Relaxed surfaces of ZnBeSe2 (Pmc21)

Miller indices refer to the conventional cell with roughly a = 3.8 Å, b = 26.4 Å, c = 6.2 Å. A slab's termination, or an adsorbate's site, needn't be the most stable one. Unless it was free, the lattice is the bulk crystal's, which may come from another functional.

A (010) slab (8 Be, 16 Se and 8 Zn atoms), relaxed in r2SCAN:
32
Lattice="3.803 0 0 0 6.2823 0 0 0 38.4408" pbc="T T F"
Se 0 0.667 6.741
Zn 0 2.76 7.716
Zn 1.902 0.107 8.113
Se 1.902 3.938 8.529
Se 1.902 0.925 10.469
Be 1.902 3.151 10.638
Zn 0 0.031 11.685
Se 0 3.853 11.669
Be 0 3.201 13.813
Se 0 0.909 13.977
Se 1.902 4.051 14.759
Be 1.902 0.063 14.925
Zn 1.902 3.169 17.048
Se 1.902 0.709 17.067
Be 0 0.039 18.131
Se 0 4.071 18.268
Se 0 0.93 20.173
Be 0 3.181 20.31
Zn 1.902 0.028 21.393
Se 1.902 3.85 21.374
Be 1.902 3.204 23.516
Se 1.902 0.91 23.682
Se 0 4.05 24.463
Be 0 0.06 24.628
Se 0 0.712 26.771
Zn 0 3.172 26.756
Be 1.902 0.01 27.803
Se 1.902 4.066 27.971
Se 1.902 0.797 29.912
Zn 1.902 3.248 30.327
Zn 0 5.901 30.725
Se 0 3.808 31.7

A (100) slab (24 Be, 48 Se and 24 Zn atoms), relaxed in r2SCAN with the first 32 atoms held:
96
Lattice="6.2823 0 0 0 26.5962 0 0 0 23.4476" pbc="T T F"
Zn 6.28 2.342 10.773
Se 3.876 2.57 10.773
Se 0.908 4.597 10.773
Be 3.131 4.676 10.773
Se 4.032 8.827 10.773
Be 0.043 9.012 10.773
Zn 3.148 11.117 10.773
Se 0.688 11.152 10.773
Se 3.829 15.444 10.773
Zn 0.007 15.479 10.773
Be 3.184 17.584 10.773
Se 0.891 17.769 10.773
Be 6.272 21.92 10.773
Se 4.049 21.999 10.773
Se 0.734 24.026 10.773
Zn 3.139 24.254 10.773
Se 0.728 1.048 12.675
Zn 3.122 1.28 12.675
Se 3.828 5.724 12.675
Zn 6.278 5.792 12.675
Be 3.183 7.874 12.675
Se 0.892 8.07 12.675
Be 0.018 12.214 12.675
Se 4.049 12.339 12.675
Se 0.908 14.257 12.675
Be 3.159 14.382 12.675
Se 4.033 18.526 12.675
Be 0.042 18.722 12.675
Zn 3.137 20.804 12.675
Se 0.687 20.873 12.675
Zn 6.264 25.316 12.675
Se 3.869 25.548 12.675
Se 3.801 2.506 6.718
Se 0.924 4.732 6.733
Se 4.065 21.865 6.733
Se 0.659 24.09 6.718
Se 4.058 8.749 7.035
Se 0.622 11.15 6.959
Se 3.763 15.446 6.959
Se 0.917 17.847 7.035
Zn 6.077 2.729 7.295
Zn 2.936 23.867 7.295
Be 2.908 4.324 7.421
Zn 2.906 10.777 7.422
Zn 6.047 15.819 7.422
Be 6.049 22.272 7.421
Be 6.071 9.284 7.571
Be 2.93 17.312 7.571
Zn 3.146 1.327 8.737
Zn 0.004 25.269 8.737
Se 0.72 1.075 8.778
Zn 0.039 5.707 8.76
Be 0.014 12.178 8.844
Se 4.035 12.358 8.835
Se 0.894 14.238 8.835
Be 3.155 14.418 8.844
Zn 3.18 20.889 8.76
Se 3.861 25.521 8.778
Se 3.841 5.68 8.896
Be 3.22 7.865 8.884
Be 0.079 18.731 8.884
Se 0.699 20.916 8.896
Se 0.902 8.006 8.95
Se 4.043 18.59 8.95
Se 4.04 8.883 14.509
Se 0.701 11.172 14.541
Se 3.842 15.424 14.541
Se 0.899 17.713 14.509
Se 0.893 4.535 14.599
Be 3.131 4.664 14.612
Be 0.078 9.004 14.569
Be 3.219 17.593 14.569
Be 6.272 21.933 14.612
Se 4.035 22.061 14.599
Zn 0.012 2.24 14.721
Se 3.861 2.497 14.675
Zn 3.185 11.191 14.673
Zn 0.044 15.405 14.673
Se 0.72 24.099 14.675
Zn 3.154 24.357 14.721
Be 2.928 7.579 15.873
Be 6.069 19.017 15.873
Zn 6.05 6.099 16.023
Be 6.104 12.562 15.999
Be 2.963 14.034 15.999
Zn 2.909 20.497 16.023
Zn 2.893 0.879 16.183
Zn 6.035 25.717 16.183
Se 0.92 8.123 16.419
Se 4.061 18.474 16.419
Se 3.767 5.705 16.475
Se 0.626 20.891 16.475
Se 4.063 12.311 16.641
Se 0.922 14.285 16.641
Se 0.649 1.217 16.818
Se 3.791 25.379 16.818

A (140) slab (32 Be, 64 Se and 32 Zn atoms), relaxed in r2SCAN:
128
Lattice="6.2823 0 0 0 30.6393 0 0 0 25.2543" pbc="T T F"
Se 3.753 0.987 6.624
Se 3.754 5.136 6.831
Se 4.05 27.551 6.794
Se 3.745 8.768 7.095
Se 4.047 16.44 7.08
Se 4.051 12.361 7.156
Se 3.759 20.035 7.197
Se 4.069 23.583 7.171
Zn 5.942 0.801 7.345
Zn 5.968 4.915 7.447
Zn 5.997 8.845 7.633
Be 5.987 27.514 7.597
Be 6.035 16.281 7.749
Zn 6.019 20.087 7.736
Be 6.04 12.519 7.819
Zn 3.242 3.014 7.903
Be 6.048 23.783 7.864
Se 0.769 29.389 7.95
Zn 3.262 29.588 7.862
Se 0.768 2.846 7.962
Se 0.935 6.849 8.098
Be 3.218 6.873 8.139
Zn 3.277 25.667 8.105
Zn 3.291 14.425 8.17
Se 0.944 18.056 8.155
Be 3.297 10.59 8.273
Se 0.749 14.401 8.306
Be 3.271 18.157 8.264
Se 0.741 25.695 8.322
Se 0.93 10.768 8.398
Be 3.309 21.861 8.352
Se 0.936 22.04 8.491
Zn 0.032 2.942 10.313
Se 3.896 3.127 10.31
Zn 0.024 29.531 10.316
Se 3.894 29.707 10.264
Se 3.863 6.819 10.361
Zn 0.036 6.89 10.402
Se 4.072 10.48 10.415
Se 4.08 25.748 10.444
Be 0.074 10.635 10.511
Be 0.053 14.383 10.502
Se 4.09 14.511 10.509
Se 3.872 18.148 10.48
Zn 0.053 18.184 10.487
Se 4.078 21.784 10.496
Be 0.022 25.685 10.523
Be 0.077 21.952 10.61
Se 0.772 0.917 11.428
Zn 3.189 1.091 11.427
Se 0.954 4.893 11.426
Be 3.187 4.942 11.424
Be 3.234 8.684 11.478
Zn 3.202 12.487 11.517
Se 0.962 16.161 11.478
Be 3.22 16.271 11.544
Se 0.77 27.543 11.494
Zn 3.193 27.735 11.501
Se 0.938 8.848 11.575
Se 0.738 12.501 11.551
Be 3.239 20.004 11.579
Zn 3.188 23.792 11.571
Se 0.939 20.157 11.669
Se 0.732 23.844 11.65
Se 3.873 4.907 13.604
Se 4.08 8.594 13.586
Zn 0.047 4.959 13.683
Be 0.098 8.748 13.675
Be 0.079 12.48 13.711
Se 3.879 16.25 13.704
Zn 0.06 16.264 13.737
Se 4.079 19.903 13.679
Zn 0.052 1.016 13.754
Se 3.911 1.209 13.76
Se 4.103 12.59 13.776
Be 0.093 20.067 13.776
Be 0.046 23.809 13.83
Se 4.095 23.859 13.828
Zn 0.048 27.66 13.828
Se 3.913 27.834 13.826
Be 3.219 6.799 14.644
Be 3.163 3.066 14.731
Se 0.949 14.24 14.745
Be 3.215 18.116 14.744
Se 0.939 3.004 14.81
Se 0.937 6.968 14.758
Se 0.731 10.603 14.775
Zn 3.194 10.567 14.767
Be 3.194 14.368 14.752
Se 0.931 18.271 14.839
Se 0.722 21.933 14.894
Zn 3.177 21.861 14.852
Se 0.755 25.624 14.945
Zn 3.173 25.809 14.941
Zn 3.166 29.86 14.938
Se 0.753 29.684 14.99
Se 4.077 6.711 16.763
Se 3.882 3.056 16.933
Be 0.168 6.89 16.903
Se 3.89 14.351 16.948
Se 4.071 17.983 16.857
Be 0.13 10.594 16.99
Be 0.156 18.162 16.982
Zn 0.136 3.084 17.149
Se 4.086 10.695 17.1
Zn 0.149 14.326 17.084
Be 0.077 21.878 17.115
Se 4.076 21.902 17.156
Se 3.909 25.905 17.292
Se 3.91 30.001 17.304
Be 2.907 4.969 17.39
Be 2.899 16.232 17.435
Zn 0.101 25.737 17.351
Zn 0.121 29.802 17.392
Zn 2.877 8.664 17.519
Be 2.894 12.471 17.505
Zn 2.856 19.906 17.622
Be 2.845 1.237 17.657
Zn 2.827 23.836 17.807
Zn 2.801 27.95 17.909
Se 0.928 5.168 18.083
Se 0.618 8.716 18.057
Se 0.91 16.39 18.098
Se 0.906 12.311 18.174
Se 0.604 19.983 18.16
Se 0.613 23.615 18.423
Se 0.909 1.2 18.46
Se 0.611 27.764 18.631

A (110) slab (24 Be, 48 Se and 24 Zn atoms), relaxed in r2SCAN with the first 36 atoms held:
96
Lattice="6.2823 0 0 0 26.8667 0 0 0 25.1117" pbc="T T F"
Zn 3.148 10.736 10.607
Se 0.688 10.771 10.612
Zn 6.264 25.061 10.735
Se 3.869 25.291 10.768
Se 0.728 0.499 11.064
Zn 3.122 0.729 11.097
Se 3.829 15.019 11.22
Zn 0.007 15.054 11.225
Be 3.184 17.138 11.523
Se 0.891 17.321 11.549
Se 3.828 5.128 11.726
Zn 6.278 5.196 11.736
Be 3.183 7.257 12.031
Se 0.892 7.45 12.058
Be 6.272 21.43 12.136
Se 4.049 21.508 12.148
Se 0.734 23.515 12.435
Zn 3.139 23.741 12.467
Be 0.018 11.553 12.645
Se 4.049 11.676 12.663
Se 0.908 13.575 12.934
Be 3.159 13.699 12.952
Zn 6.28 1.511 13.13
Se 3.876 1.736 13.162
Se 0.908 3.743 13.449
Be 3.131 3.821 13.46
Se 4.033 17.802 13.538
Be 0.042 17.995 13.566
Se 0.687 20.124 13.871
Zn 3.137 20.056 13.861
Se 4.032 7.93 14.048
Be 0.043 8.114 14.074
Se 0.688 10.233 14.377
Zn 3.148 10.197 14.372
Zn 6.264 24.523 14.5
Se 3.869 24.753 14.532
Se 3.771 25.685 6.663
Se 0.645 1.241 6.992
Zn 6.004 25.958 7.332
Se 3.741 15.524 7.475
Zn 2.884 0.803 7.586
Se 0.907 17.905 7.87
Se 3.762 5.629 7.952
Zn 6.013 15.859 7.977
Se 4.036 22.009 8.137
Be 2.92 17.296 8.336
Se 0.914 8.014 8.351
Zn 6.044 5.957 8.457
Se 0.754 24.138 8.571
Zn 3.252 24.267 8.571
Be 2.919 7.396 8.813
Se 3.989 12.119 8.774
Be 5.997 22.239 8.859
Se 0.894 14.068 9.103
Zn 0.007 1.966 9.207
Be 3.215 14.153 9.172
Se 3.857 2.212 9.29
Be 6 12.28 9.376
Se 0.891 4.217 9.656
Be 3.128 4.346 9.659
Be 0.064 18.542 9.813
Se 4.028 18.411 9.858
Zn 3.173 20.741 9.985
Se 0.689 20.721 10.123
Be 0.075 8.629 10.309
Se 4.04 8.476 10.355
Se 0.718 -0.002 14.924
Se 3.83 14.477 14.943
Zn 3.142 0.23 14.987
Zn 0.032 14.411 15.077
Se 0.888 16.736 15.236
Be 3.205 16.618 15.278
Se 3.837 4.55 15.463
Zn 0.036 4.558 15.597
Se 0.898 6.861 15.736
Be 3.215 6.712 15.782
Zn 2.829 23.042 15.831
Be 0.04 20.997 15.923
Se 4.043 20.998 15.968
Be 2.881 12.973 16.207
Be 0.085 11.072 16.44
Se 0.587 23.099 16.403
Se 4.05 11.18 16.497
Zn 6.064 1.41 16.634
Be 2.9 2.997 16.729
Be 6.059 17.852 16.761
Se 0.884 13.089 16.889
Zn 2.869 19.253 17.135
Se 3.788 1.094 17.163
Se 4.055 17.218 17.234
Be 6.066 7.949 17.27
Se 0.917 3.309 17.471
Zn 2.884 9.393 17.627
Se 0.603 19.627 17.618
Se 4.054 7.343 17.73
Se 0.61 9.711 18.138
